Relaxed point defects in KWO3F (P21/m)

Each is one defect in a periodic cell, named by the atoms that it adds and removes. Nearby atoms may have rearranged, and its site needn't be the most stable one. Unless it was free, the lattice is the bulk crystal's, which may come from another functional.

Ba in place of one K atom (BaF10K9O30W10, charge -1), loosely relaxed in r2SCAN:
60
Lattice="-4.677 -3.7423 -7.5093 6.8291 -7.4847 0.0116 -2.1521 -7.4847 7.4977" pbc="T T T"
F -2.554 -6.631 -7.055
O -4.312 -4.725 -6.726
W 2.426 -10.338 -6.14
K -1.207 -8.463 -5.599
O 0.796 -10.322 -5.538
O 3.425 -10.15 -4.692
O -3.447 -6.524 -4.621
O -1.168 -12.017 -2.858
O -1.216 -4.65 -2.877
O -1.235 -8.414 -2.839
O -5.443 -8.397 -2.036
K -3.442 -6.489 -1.95
O 1.387 -12.067 -1.916
K -3.418 -10.287 -1.922
K 3.387 -10.216 -1.908
O 1.343 -8.374 -1.93
K 3.375 -6.524 -1.92
O 1.349 -4.678 -1.949
W -0.251 -15.872 -1.429
W -0.265 -12.104 -1.372
W -0.302 -8.373 -1.369
W -0.302 -4.633 -1.393
O -0.295 -13.998 -0.921
O -0.381 -6.515 -0.767
O -0.317 -2.797 -0.767
O -0.356 -10.233 -0.749
F -2.092 -12.172 -0.395
F -2.195 -8.382 -0.389
F 4.73 -8.364 -0.42
F -2.154 -4.627 -0.433
F 2.165 -14.042 0.378
F -4.613 -10.306 0.418
F 2.095 -10.208 0.494
F 2.071 -6.562 0.466
O 0.338 -15.93 0.714
O 0.274 -4.689 0.833
O 0.37 -12.123 0.865
O 0.245 -8.409 0.869
W 0.261 -14.053 1.319
W 0.253 -10.283 1.443
W 0.23 -6.551 1.424
W 0.272 -2.842 1.431
O -1.368 -14.045 1.914
K -3.41 -12.268 1.901
K 3.426 -12.079 1.889
Ba -3.44 -8.427 1.944
K 3.464 -8.389 1.915
O -1.418 -10.31 1.986
O 5.464 -10.269 2.036
O -1.442 -6.562 1.979
O 1.25 -14.188 2.783
O 1.125 -10.223 2.942
O 1.135 -6.519 2.904
O 3.48 -12.263 4.616
O -3.329 -8.478 4.631
O -0.743 -8.412 5.552
K 1.227 -10.292 5.659
W -2.385 -8.387 6.127
O 4.42 -14.014 6.707
F 2.58 -12.142 7.057

Ba in place of one K atom (BaF10K9O30W10, atomic moments summing to 0.9 μB), loosely relaxed in r2SCAN:
60
Lattice="-4.677 -3.7423 -7.5093 6.8291 -7.4847 0.0116 -2.1521 -7.4847 7.4977" pbc="T T T"
F -2.563 -6.626 -7.071
O -4.306 -4.714 -6.693
W 2.427 -10.322 -6.127
K -1.198 -8.457 -5.622
O 0.803 -10.318 -5.522
O 3.423 -10.159 -4.68
O -3.474 -6.568 -4.621
O -1.171 -12.153 -2.912
O -1.227 -8.422 -2.877
O -1.195 -4.636 -2.906
O 1.364 -12.106 -1.975
O -5.438 -8.391 -2.003
O 1.327 -8.403 -1.991
O 1.344 -4.696 -1.953
K -3.452 -10.297 -1.938
K 3.38 -10.248 -1.921
K -3.459 -6.503 -1.935
K 3.375 -6.533 -1.907
W -0.252 -15.875 -1.419
W -0.283 -12.138 -1.425
W -0.304 -8.408 -1.41
W -0.309 -4.659 -1.416
O -0.29 -14.002 -0.835
O -0.357 -10.276 -0.832
O -0.372 -6.548 -0.829
O -0.322 -2.81 -0.799
F -2.11 -12.172 -0.454
F -2.174 -8.414 -0.414
F 4.737 -8.379 -0.423
F -2.138 -4.66 -0.446
F 2.174 -14.034 0.423
F -4.636 -10.287 0.411
F 2.085 -10.247 0.435
F 2.071 -6.562 0.432
O 0.346 -15.905 0.761
O 0.333 -12.148 0.812
O 0.283 -8.422 0.797
O 0.276 -4.701 0.841
W 0.269 -14.047 1.377
W 0.264 -10.296 1.397
W 0.249 -6.558 1.389
W 0.287 -2.831 1.416
K -3.382 -12.257 1.861
K 3.45 -12.073 1.887
O -1.407 -10.275 1.924
Ba -3.438 -8.431 1.915
K 3.461 -8.405 1.877
O -1.414 -6.59 1.941
O -1.358 -14.05 1.979
O 5.475 -10.268 2
O 1.257 -14.124 2.828
O 1.135 -10.277 2.892
O 1.125 -6.583 2.878
O 3.508 -12.195 4.613
O -3.311 -8.441 4.62
K 1.217 -10.311 5.623
O -0.755 -8.422 5.566
W -2.398 -8.398 6.125
O 4.406 -14.005 6.708
F 2.587 -12.143 7.059
